Relaxed structures from a DFT study of Ti on Al's site at the intrinsic stacking fault on (111) in AlSb (F-43m)

They can include metastable forms, forms that only their symmetry keeps from distorting, and reference structures, such as a clean host or a free molecule. Many lattices were held, and may come from another functional. Learned potentials proposed many of the starting structures, and made any amorphous part.

A periodic cell with the fault and a point defect at one site (95 Al, 96 Sb and 1 Ti atoms, charge +1), relaxed in r2SCAN:
192
Lattice="13.1117 -7.5701 0 0 15.1401 0 0 0 28.5801" pbc="T T T"
Sb 6.556 -3.786 2.658
Sb 10.926 -3.785 2.656
Sb 0 0 2.656
Sb 4.37 -0.001 2.656
Sb 8.741 -0.001 2.657
Sb 2.185 3.784 2.656
Sb 6.556 3.785 2.656
Sb 10.926 3.784 2.657
Sb 0 7.57 2.658
Sb 4.37 7.57 2.657
Sb 8.741 7.569 2.657
Sb 2.185 11.354 2.656
Al 8.742 -5.047 3.544
Al 2.185 -1.263 3.542
Al 6.556 -1.262 3.543
Al 10.927 -1.262 3.544
Al 0 2.523 3.542
Al 4.371 2.523 3.542
Al 8.741 2.523 3.544
Al 2.185 6.308 3.543
Al 6.555 6.308 3.544
Al 10.926 6.308 3.543
Al 0 10.094 3.544
Al 4.37 10.093 3.544
Sb 8.74 -5.047 6.223
Sb 2.185 -1.263 6.221
Sb 6.556 -1.262 6.222
Sb 10.926 -1.262 6.223
Sb -0.001 2.523 6.221
Sb 4.37 2.523 6.221
Sb 8.741 2.523 6.223
Sb 2.185 6.308 6.222
Sb 6.556 6.308 6.223
Sb 10.926 6.308 6.222
Sb -0.001 10.093 6.223
Sb 4.37 10.093 6.223
Al 10.926 -6.309 7.106
Al 4.371 -2.523 7.106
Al 8.741 -2.524 7.107
Al 2.185 1.261 7.103
Al 6.555 1.26 7.106
Al 10.926 1.261 7.109
Al 0 5.046 7.106
Al 4.369 5.046 7.106
Al 8.741 5.046 7.107
Al 2.185 8.832 7.107
Al 6.556 8.831 7.109
Al -0.001 12.617 7.106
Sb 10.919 -6.305 9.788
Sb 8.738 -2.522 9.786
Sb 13.104 -2.519 9.789
Sb 2.185 1.261 9.788
Sb 6.562 1.265 9.788
Sb 10.926 1.261 9.787
Sb 8.743 5.048 9.786
Sb 4.377 5.05 9.788
Sb 2.185 8.829 9.786
Sb 6.555 8.831 9.788
Sb -0.001 12.608 9.788
Sb 4.37 12.608 9.789
Al 6.559 -3.788 10.684
Al 10.921 -3.782 10.681
Al 4.379 -0.005 10.659
Al 8.744 -0.002 10.683
Al 2.185 3.795 10.659
Al 6.56 3.788 10.681
Al 10.923 3.783 10.683
Al -0.001 7.574 10.684
Al 4.371 7.574 10.684
Al 8.737 7.568 10.684
Al 13.102 7.565 10.659
Al 2.185 11.349 10.681
Sb 6.561 -3.789 13.373
Sb 10.919 -3.781 13.37
Sb 4.401 -0.017 13.371
Sb 8.746 -0.003 13.373
Sb 2.185 3.82 13.371
Sb 6.563 3.79 13.37
Sb 10.921 3.782 13.372
Sb 0 7.577 13.373
Sb 4.37 7.577 13.373
Sb 8.736 7.567 13.373
Sb 13.08 7.552 13.371
Sb 2.185 11.347 13.37
Ti 2.185 1.261 14.247
Al 10.894 -6.29 14.297
Al 8.737 -2.521 14.29
Al 13.08 -2.504 14.297
Al 6.588 1.28 14.297
Al 10.926 1.262 14.29
Al 8.746 5.05 14.29
Al 4.403 5.066 14.297
Al 2.185 8.827 14.29
Al 6.556 8.832 14.29
Al 0 12.579 14.297
Al 4.371 12.579 14.297
Sb 2.186 1.262 16.947
Sb 8.741 -2.523 16.972
Sb 13.106 -2.517 16.975
Sb 6.564 1.265 16.975
Sb 10.927 1.262 16.971
Sb 8.742 5.047 16.972
Sb 13.11 5.039 16.975
Sb 4.377 5.053 16.975
Sb 2.186 8.832 16.972
Sb 6.556 8.832 16.971
Sb 10.918 8.835 16.975
Sb 4.373 12.609 16.975
Al 6.563 -3.788 17.874
Al 10.923 -3.782 17.876
Al 4.396 -0.014 17.871
Al 8.748 -0.003 17.874
Al 2.186 3.814 17.871
Al 6.56 3.788 17.876
Al 10.92 3.782 17.874
Al 0.001 7.578 17.874
Al 4.371 7.578 17.874
Al 8.735 7.567 17.874
Al 13.087 7.556 17.871
Al 2.186 11.351 17.876
Sb 6.556 -3.786 20.544
Sb 10.925 -3.783 20.545
Sb 0.004 0.002 20.54
Sb 4.367 0.003 20.54
Sb 8.742 0.001 20.544
Sb 2.186 3.781 20.541
Sb 6.559 3.787 20.544
Sb 10.927 3.784 20.544
Sb -0.001 7.57 20.544
Sb 4.372 7.571 20.544
Sb 8.741 7.572 20.544
Sb 2.186 11.353 20.545
Al 8.741 -5.046 21.438
Al 13.109 -5.044 21.435
Al 6.558 -1.262 21.432
Al 10.927 -1.26 21.438
Al 4.375 2.526 21.435
Al 8.743 2.524 21.438
Al 2.186 6.311 21.432
Al 6.557 6.31 21.438
Al 10.925 6.308 21.432
Al 0 10.093 21.438
Al 4.372 10.093 21.438
Al 2.186 13.875 21.435
Sb 8.741 -5.046 24.11
Sb 2.185 -1.261 24.107
Sb 6.554 -1.26 24.105
Sb 10.926 -1.261 24.11
Sb 0.001 2.523 24.107
Sb 4.371 2.523 24.107
Sb 8.742 2.524 24.109
Sb 2.186 6.306 24.105
Sb 6.557 6.309 24.11
Sb 10.929 6.31 24.105
Sb 0 10.093 24.109
Sb 4.371 10.093 24.11
Al 10.927 -6.308 24.998
Al 4.371 -2.523 24.998
Al 8.74 -2.522 24.998
Al 2.186 1.262 24.998
Al 6.556 1.262 24.998
Al 10.927 1.262 25
Al 0 5.047 24.998
Al 4.371 5.047 24.998
Al 8.743 5.048 24.998
Al 2.186 8.83 24.998
Al 6.556 8.832 25
Al 0.001 12.617 24.998
Sb 10.927 -6.309 27.672
Sb 4.371 -2.524 27.672
Sb 8.74 -2.523 27.672
Sb 2.185 1.261 27.672
Sb 6.556 1.261 27.672
Sb 10.926 1.261 27.674
Sb 0 5.046 27.672
Sb 4.371 5.047 27.672
Sb 8.742 5.047 27.672
Sb 2.185 8.83 27.672
Sb 6.556 8.832 27.674
Sb 0 12.617 27.672
Al 6.556 -3.785 28.561
Al 10.926 -3.785 28.559
Al 0 0 28.56
Al 4.371 0 28.56
Al 8.741 0 28.561
Al 2.186 3.785 28.56
Al 6.557 3.785 28.56
Al 10.927 3.785 28.561
Al 0 7.57 28.561
Al 4.371 7.57 28.561
Al 8.741 7.57 28.561
Al 2.185 11.354 28.559

A periodic cell with the fault and a point defect at one site (95 Al, 96 Sb and 1 Ti atoms, charge +1), relaxed in r2SCAN:
192
Lattice="13.1117 -7.5701 0 0 15.1401 0 0 0 28.5801" pbc="T T T"
Sb 6.557 -3.786 2.655
Sb 10.926 -3.784 2.653
Sb 0 0 2.653
Sb 4.372 -0.001 2.653
Sb 8.741 0 2.652
Sb 2.186 3.787 2.653
Sb 6.555 3.784 2.655
Sb 10.925 3.784 2.653
Sb 0 7.571 2.655
Sb 4.371 7.57 2.652
Sb 8.74 7.569 2.653
Sb 2.187 11.354 2.653
Al 8.743 -5.048 3.537
Al 2.186 -1.262 3.534
Al 6.558 -1.263 3.539
Al 10.926 -1.26 3.539
Al 0 2.524 3.534
Al 4.369 2.522 3.537
Al 8.74 2.522 3.54
Al 2.186 6.31 3.539
Al 6.554 6.308 3.539
Al 10.926 6.308 3.534
Al 0 10.096 3.537
Al 4.372 10.092 3.539
Sb 8.736 -5.044 6.221
Sb 2.193 -1.266 6.217
Sb 6.559 -1.263 6.219
Sb 10.926 -1.259 6.219
Sb 0 2.532 6.217
Sb 4.376 2.526 6.22
Sb 8.738 2.521 6.219
Sb 2.185 6.311 6.219
Sb 6.553 6.307 6.219
Sb 10.919 6.304 6.217
Sb 0 10.087 6.221
Sb 4.373 10.091 6.219
Al 10.927 -6.309 7.08
Al 4.379 -2.528 7.107
Al 8.745 -2.52 7.11
Al 2.186 1.261 7.08
Al 6.557 1.257 7.11
Al 10.922 1.263 7.11
Al 4.367 5.049 7.11
Al 8.733 5.042 7.107
Al 0 5.056 7.107
Al 2.19 8.833 7.11
Al 6.555 8.827 7.11
Al 0 12.617 7.08
Sb 10.911 -6.299 9.785
Sb 4.378 -2.528 9.785
Sb 8.739 -2.521 9.788
Sb 2.202 1.271 9.785
Sb 6.559 1.263 9.788
Sb 10.927 1.258 9.788
Sb 4.374 5.048 9.788
Sb 8.734 5.042 9.785
Sb 0 5.055 9.785
Sb 2.186 8.828 9.788
Sb 6.553 8.834 9.788
Sb 0 12.598 9.785
Al 6.561 -3.788 10.701
Al 10.929 -3.753 10.708
Ti 0.001 0 10.703
Al 4.398 -0.018 10.708
Al 8.742 0 10.703
Al 2.184 3.817 10.708
Al 6.551 3.782 10.702
Al 10.898 3.771 10.708
Al 0.001 7.576 10.702
Al 4.371 7.57 10.703
Al 8.715 7.552 10.708
Al 2.214 11.34 10.708
Sb 6.557 -3.785 13.383
Sb 10.925 -3.777 13.387
Sb 0 0 13.393
Sb 4.379 -0.003 13.387
Sb 8.742 0 13.384
Sb 2.187 3.793 13.387
Sb 6.556 3.785 13.384
Sb 10.921 3.78 13.387
Sb 0 7.57 13.384
Sb 4.371 7.57 13.384
Sb 8.734 7.567 13.387
Sb 2.192 11.349 13.387
Al 10.896 -6.291 14.297
Al 4.375 -2.526 14.294
Al 8.735 -2.52 14.293
Al 2.216 1.279 14.297
Al 6.562 1.265 14.293
Al 10.927 1.254 14.293
Al 8.737 5.044 14.294
Al 0 5.051 14.294
Al 4.377 5.05 14.293
Al 2.185 8.824 14.293
Al 6.55 8.835 14.293
Al 0 12.581 14.297
Sb 10.927 -6.308 16.976
Sb 4.373 -2.524 16.974
Sb 8.741 -2.522 16.974
Sb 2.187 1.262 16.976
Sb 6.558 1.262 16.974
Sb 10.927 1.261 16.974
Sb 0.001 5.049 16.974
Sb 4.372 5.048 16.974
Sb 8.74 5.046 16.974
Sb 2.186 8.831 16.974
Sb 6.556 8.832 16.974
Sb 0.001 12.616 16.976
Al 6.559 -3.786 17.871
Al 10.927 -3.78 17.869
Al 0.001 0 17.87
Al 4.376 -0.002 17.869
Al 8.742 0 17.871
Al 2.186 3.79 17.869
Al 6.555 3.784 17.871
Al 10.923 3.783 17.869
Al 0.001 7.572 17.871
Al 4.372 7.57 17.871
Al 8.738 7.568 17.869
Al 2.19 11.353 17.869
Sb 6.556 -3.785 20.541
Sb 10.927 -3.786 20.54
Sb 0 0 20.54
Sb 4.371 0 20.54
Sb 8.742 0 20.542
Sb 2.186 3.784 20.54
Sb 6.557 3.785 20.541
Sb 10.927 3.785 20.54
Sb 0 7.57 20.541
Sb 4.371 7.57 20.542
Sb 8.742 7.57 20.54
Sb 2.185 11.355 20.54
Al 8.741 -5.046 21.431
Al 2.186 -1.262 21.431
Al 6.556 -1.262 21.431
Al 10.927 -1.262 21.431
Al 0 2.524 21.431
Al 4.372 2.524 21.431
Al 8.742 2.523 21.431
Al 2.186 6.308 21.431
Al 6.556 6.308 21.431
Al 10.926 6.308 21.431
Al 0.001 10.093 21.431
Al 4.371 10.093 21.431
Sb 8.741 -5.047 24.105
Sb 2.185 -1.262 24.105
Sb 6.556 -1.262 24.105
Sb 10.927 -1.262 24.105
Sb 0 2.523 24.105
Sb 4.371 2.523 24.105
Sb 8.741 2.523 24.105
Sb 2.185 6.308 24.105
Sb 6.556 6.308 24.105
Sb 10.927 6.308 24.105
Sb 0 10.093 24.105
Sb 4.37 10.093 24.105
Al 10.927 -6.308 24.993
Al 4.371 -2.523 24.994
Al 8.741 -2.524 24.993
Al 2.186 1.262 24.993
Al 6.556 1.262 24.993
Al 10.927 1.261 24.993
Al 0 5.047 24.994
Al 4.371 5.047 24.993
Al 8.741 5.047 24.994
Al 2.185 8.832 24.993
Al 6.556 8.832 24.993
Al 0 12.617 24.993
Sb 10.926 -6.309 27.669
Sb 4.371 -2.524 27.67
Sb 8.741 -2.524 27.669
Sb 2.185 1.261 27.669
Sb 6.556 1.261 27.669
Sb 10.926 1.261 27.669
Sb 0 5.047 27.67
Sb 4.371 5.046 27.669
Sb 8.741 5.046 27.67
Sb 2.185 8.831 27.669
Sb 6.556 8.831 27.669
Sb 0 12.616 27.669
Al 6.557 -3.786 28.556
Al 10.927 -3.785 28.554
Al 0 0 28.554
Al 4.371 0 28.554
Al 8.741 0 28.555
Al 2.186 3.785 28.554
Al 6.555 3.784 28.556
Al 10.927 3.785 28.554
Al 0 7.571 28.556
Al 4.371 7.57 28.555
Al 8.741 7.57 28.554
Al 2.186 11.355 28.554

A periodic cell with the fault and a point defect at one site (95 Al, 96 Sb and 1 Ti atoms, charge +1), relaxed in r2SCAN:
192
Lattice="13.1117 -7.5701 0 0 15.1401 0 0 0 28.5801" pbc="T T T"
Sb 6.555 -3.785 2.659
Sb 10.927 -3.786 2.66
Sb 0 0 2.659
Sb 4.371 0 2.66
Sb 8.741 0 2.662
Sb 2.185 3.785 2.66
Sb 6.557 3.785 2.659
Sb 10.927 3.785 2.66
Sb 0 7.568 2.659
Sb 4.371 7.57 2.662
Sb 8.742 7.57 2.66
Sb 2.185 11.355 2.66
Al 8.741 -5.047 3.547
Al 2.186 -1.262 3.548
Al 6.556 -1.262 3.549
Al 10.927 -1.262 3.549
Al 0 2.523 3.548
Al 4.371 2.523 3.547
Al 8.742 2.523 3.549
Al 2.186 6.308 3.549
Al 6.557 6.308 3.549
Al 10.927 6.308 3.548
Al 0 10.093 3.547
Al 4.371 10.094 3.549
Sb 8.741 -5.047 6.224
Sb 2.186 -1.262 6.225
Sb 6.556 -1.262 6.226
Sb 10.927 -1.262 6.226
Sb 0.001 2.523 6.225
Sb 4.372 2.523 6.224
Sb 8.742 2.523 6.226
Sb 2.186 6.308 6.226
Sb 6.557 6.308 6.226
Sb 10.927 6.308 6.225
Sb 0.001 10.093 6.224
Sb 4.371 10.093 6.226
Al 10.927 -6.308 7.11
Al 4.371 -2.523 7.112
Al 8.742 -2.524 7.111
Al 2.187 1.262 7.11
Al 6.556 1.261 7.111
Al 10.927 1.262 7.111
Al 0.001 5.046 7.112
Al 4.371 5.046 7.111
Al 8.742 5.047 7.112
Al 2.186 8.832 7.111
Al 6.557 8.831 7.111
Al 0.001 12.616 7.11
Sb 10.927 -6.308 9.788
Sb 4.372 -2.524 9.79
Sb 8.742 -2.523 9.789
Sb 2.187 1.262 9.788
Sb 6.557 1.261 9.789
Sb 10.927 1.261 9.789
Sb 0.001 5.047 9.791
Sb 4.371 5.047 9.789
Sb 8.741 5.046 9.79
Sb 2.186 8.831 9.789
Sb 6.556 8.831 9.789
Sb 0.001 12.616 9.788
Al 6.558 -3.786 10.681
Al 10.927 -3.785 10.679
Al 0.001 0 10.676
Al 4.372 0 10.68
Al 8.742 0 10.682
Al 2.187 3.785 10.68
Al 6.556 3.784 10.681
Al 10.928 3.785 10.679
Al 0.001 7.571 10.681
Al 4.372 7.57 10.682
Al 8.742 7.57 10.679
Al 2.186 11.355 10.679
Sb 6.558 -3.786 13.372
Sb 10.927 -3.777 13.374
Sb 0 0 13.373
Sb 4.378 -0.004 13.375
Sb 8.742 0 13.373
Sb 2.186 3.793 13.375
Sb 6.555 3.784 13.371
Sb 10.92 3.781 13.374
Sb 0.001 7.572 13.372
Sb 4.371 7.57 13.373
Sb 8.735 7.566 13.374
Sb 2.193 11.351 13.374
Al 10.919 -6.304 14.246
Al 2.194 1.266 14.247
Al 0 12.607 14.246
Al 4.376 -2.526 14.27
Al 8.738 -2.521 14.272
Al 6.56 1.263 14.272
Al 10.927 1.257 14.272
Al 4.374 5.049 14.272
Al 8.737 5.044 14.27
Al 0 5.052 14.27
Al 2.186 8.827 14.272
Al 6.553 8.833 14.272
Sb 10.892 -6.288 16.958
Sb 4.378 -2.528 16.958
Sb 8.735 -2.519 16.96
Sb 2.222 1.282 16.958
Sb 6.563 1.265 16.96
Sb 10.927 1.254 16.96
Sb 8.734 5.043 16.958
Sb 0 5.055 16.958
Sb 4.377 5.051 16.96
Sb 2.186 8.824 16.96
Sb 6.55 8.835 16.96
Sb 0 12.576 16.958
Ti 0.001 0 17.811
Al 6.561 -3.787 17.871
Al 10.925 -3.747 17.878
Al 4.405 -0.018 17.878
Al 8.742 0 17.872
Al 2.187 3.824 17.878
Al 6.552 3.782 17.871
Al 10.894 3.765 17.878
Al 0.001 7.575 17.871
Al 4.371 7.57 17.872
Al 8.707 7.552 17.878
Al 2.218 11.334 17.878
Sb 6.554 -3.784 20.542
Sb 10.919 -3.781 20.545
Sb 0 0 20.517
Sb 4.378 0.005 20.546
Sb 8.741 0 20.542
Sb 2.193 3.789 20.545
Sb 6.558 3.786 20.542
Sb 10.927 3.777 20.545
Sb 0 7.568 20.542
Sb 4.371 7.57 20.542
Sb 8.734 7.575 20.545
Sb 2.185 11.347 20.545
Al 8.735 -5.043 21.443
Al 2.208 -1.275 21.436
Al 6.562 -1.264 21.442
Al 10.926 -1.256 21.442
Al 0 2.55 21.436
Al 4.377 2.527 21.443
Al 8.736 2.52 21.442
Al 2.186 6.315 21.442
Al 6.551 6.306 21.442
Al 10.904 6.296 21.436
Al 0 10.086 21.442
Al 4.376 10.09 21.442
Sb 8.739 -5.045 24.112
Sb 2.181 -1.26 24.107
Sb 6.556 -1.261 24.112
Sb 10.925 -1.262 24.112
Sb 0 2.519 24.107
Sb 4.373 2.525 24.112
Sb 8.741 2.522 24.112
Sb 2.186 6.308 24.112
Sb 6.555 6.309 24.112
Sb 10.93 6.311 24.107
Sb 0 10.091 24.112
Sb 4.37 10.092 24.112
Al 10.923 -6.307 25.002
Al 4.372 -2.524 24.999
Al 8.741 -2.523 25.006
Al 2.189 1.263 25.002
Al 6.556 1.262 25.006
Al 10.926 1.261 25.006
Al 0 5.048 24.999
Al 4.371 5.047 25.006
Al 8.74 5.046 24.999
Al 2.186 8.831 25.006
Al 6.555 8.832 25.006
Al 0 12.613 25.002
Sb 10.927 -6.309 27.674
Sb 4.368 -2.522 27.672
Sb 8.74 -2.523 27.678
Sb 2.185 1.261 27.674
Sb 6.556 1.262 27.678
Sb 10.926 1.261 27.678
Sb 0 5.044 27.672
Sb 4.371 5.047 27.678
Sb 8.743 5.048 27.672
Sb 2.185 8.831 27.678
Sb 6.555 8.832 27.678
Sb 0 12.617 27.674
Al 6.554 -3.784 28.565
Al 10.926 -3.785 28.566
Al 0 0 28.565
Al 4.37 0 28.565
Al 8.741 0 28.569
Al 2.186 3.785 28.565
Al 6.557 3.786 28.565
Al 10.927 3.785 28.566
Al 0 7.568 28.565
Al 4.371 7.57 28.569
Al 8.741 7.57 28.566
Al 2.185 11.355 28.566

A periodic cell with the fault and a point defect at one site (95 Al, 96 Sb and 1 Ti atoms, charge +1), relaxed in r2SCAN:
192
Lattice="13.1117 -7.5701 0 0 15.1401 0 0 0 28.5801" pbc="T T T"
Al 10.921 -3.781 -0.002
Al 4.4 -0.016 0.001
Al 2.186 3.818 0.001
Al 6.563 3.789 -0.002
Al 13.084 7.554 0.001
Al 2.186 11.348 -0.002
Sb 6.556 -3.786 2.666
Sb 10.925 -3.784 2.667
Sb 0.002 0.001 2.67
Sb 4.37 0.001 2.67
Sb 8.743 0.001 2.666
Sb 2.186 3.783 2.67
Sb 6.559 3.786 2.668
Sb 10.927 3.784 2.666
Sb -0.001 7.57 2.666
Sb 4.372 7.57 2.666
Sb 8.741 7.571 2.666
Sb 2.186 11.352 2.667
Al 8.741 -5.047 3.561
Al 13.108 -5.044 3.559
Al 6.561 -1.264 3.557
Al 10.927 -1.261 3.561
Al 4.375 2.526 3.559
Al 8.743 2.523 3.561
Al 2.186 6.313 3.557
Al 6.557 6.309 3.561
Al 10.923 6.306 3.557
Al 0 10.093 3.561
Al 4.372 10.093 3.561
Al 2.186 13.874 3.559
Sb 8.741 -5.047 6.232
Sb 2.186 -1.262 6.231
Sb 6.555 -1.261 6.23
Sb 10.926 -1.261 6.232
Sb 0 2.523 6.231
Sb 4.371 2.523 6.231
Sb 8.742 2.523 6.232
Sb 2.186 6.307 6.23
Sb 6.557 6.309 6.232
Sb 10.928 6.309 6.23
Sb 0 10.093 6.232
Sb 4.371 10.093 6.232
Al 10.927 -6.308 7.121
Al 4.371 -2.524 7.121
Al 8.741 -2.523 7.121
Al 2.186 1.262 7.121
Al 6.557 1.262 7.121
Al 10.927 1.262 7.123
Al 0 5.047 7.121
Al 4.371 5.047 7.121
Al 8.742 5.047 7.121
Al 2.186 8.831 7.121
Al 6.556 8.832 7.123
Al 0.001 12.616 7.121
Sb 10.927 -6.309 9.794
Sb 4.371 -2.524 9.794
Sb 8.741 -2.523 9.794
Sb 2.185 1.261 9.793
Sb 6.556 1.261 9.794
Sb 10.927 1.261 9.796
Sb 0 5.047 9.794
Sb 4.371 5.047 9.794
Sb 8.742 5.047 9.794
Sb 2.185 8.831 9.794
Sb 6.556 8.832 9.796
Sb 0 12.617 9.794
Al 6.556 -3.785 10.689
Al 10.927 -3.785 10.688
Al 0 0 10.688
Al 4.371 0 10.688
Al 8.741 0 10.689
Al 2.186 3.785 10.688
Al 6.556 3.785 10.688
Al 10.927 3.785 10.689
Al 0.001 7.57 10.689
Al 4.371 7.57 10.689
Al 8.742 7.57 10.689
Al 2.186 11.355 10.688
Sb 6.556 -3.785 13.376
Sb 10.926 -3.785 13.375
Sb 0 0 13.375
Sb 4.37 0 13.375
Sb 8.741 -0.001 13.376
Sb 2.185 3.785 13.375
Sb 6.556 3.785 13.375
Sb 10.926 3.785 13.376
Sb 0 7.57 13.377
Sb 4.37 7.57 13.376
Sb 8.741 7.569 13.376
Sb 2.185 11.355 13.375
Al 10.926 -6.309 14.271
Al 4.37 -2.524 14.27
Al 8.742 -2.524 14.272
Al 2.185 1.261 14.27
Al 6.555 1.261 14.27
Al 10.926 1.261 14.271
Al 0 5.046 14.271
Al 4.37 5.046 14.27
Al 8.74 5.046 14.272
Al 2.185 8.832 14.272
Al 6.556 8.831 14.271
Al 0 12.616 14.271
Sb 4.373 -2.524 16.96
Sb 8.742 -2.524 16.962
Sb 2.186 1.262 16.96
Sb 6.558 1.261 16.96
Sb 10.927 1.262 16.96
Sb 0 5.049 16.96
Sb 4.371 5.049 16.96
Sb 8.741 5.046 16.962
Sb 2.186 8.833 16.962
Sb 6.556 8.832 16.96
Sb 10.925 8.831 16.96
Sb -0.001 12.616 16.96
Al 6.558 -3.786 17.85
Al 10.929 -3.786 17.847
Al 0 -0.001 17.843
Al 4.372 0 17.843
Al 8.743 -0.001 17.85
Al 2.186 3.786 17.843
Al 6.554 3.784 17.847
Al 10.925 3.784 17.85
Al 0 7.572 17.85
Al 4.371 7.572 17.85
Al 8.74 7.569 17.85
Al 2.186 11.358 17.847
Sb 6.559 -3.787 20.528
Sb 10.921 -3.782 20.53
Sb 4.379 -0.005 20.525
Sb 8.744 -0.002 20.528
Sb 2.185 3.794 20.525
Sb 6.561 3.788 20.53
Sb 10.924 3.783 20.528
Sb 0 7.573 20.528
Sb 4.371 7.573 20.528
Sb 8.738 7.568 20.528
Sb 13.104 7.565 20.525
Sb 2.186 11.349 20.53
Al 2.186 -1.261 21.387
Al 6.564 -1.266 21.416
Al 10.93 -1.259 21.419
Al 0.001 2.523 21.387
Al 4.37 2.523 21.387
Al 8.742 2.519 21.42
Al 13.108 2.525 21.42
Al 2.186 6.318 21.416
Al 6.553 6.311 21.42
Al 10.919 6.304 21.416
Al 4.375 10.095 21.419
Al 8.741 10.089 21.42
Sb 8.738 -5.044 24.098
Sb 13.093 -5.035 24.094
Sb 6.564 -1.266 24.095
Sb 10.924 -1.259 24.098
Sb 4.392 2.535 24.094
Sb 8.745 2.525 24.098
Sb 2.186 6.317 24.095
Sb 6.56 6.31 24.098
Sb 10.919 6.304 24.095
Sb 0.001 10.089 24.098
Sb 4.372 10.089 24.098
Sb 2.186 13.856 24.094
Al 4.401 -2.538 25.011
Al 8.747 -2.526 25.005
Al 6.584 1.244 25.011
Ti 2.187 1.262 24.994
Al 10.927 1.262 25.006
Al 8.737 5.044 25.005
Al 13.083 5.032 25.011
Al 0.002 5.08 25.011
Al 4.369 5.08 25.012
Al 2.186 8.837 25.005
Al 6.557 8.832 25.006
Al 10.899 8.814 25.011
Sb 10.921 -6.304 27.68
Sb 8.74 -2.522 27.677
Sb 13.105 -2.52 27.68
Sb 2.186 1.262 27.692
Sb 6.563 1.267 27.68
Sb 10.927 1.262 27.677
Sb 8.744 5.048 27.676
Sb 4.379 5.05 27.68
Sb 2.186 8.83 27.677
Sb 6.557 8.832 27.677
Sb 0.002 12.609 27.68
Sb 4.37 12.609 27.68
Al 6.562 -3.788 28.576
Al 8.748 -0.002 28.576
Al 10.923 3.782 28.576
Al 0 7.576 28.576
Al 4.372 7.576 28.576
Al 8.737 7.568 28.576
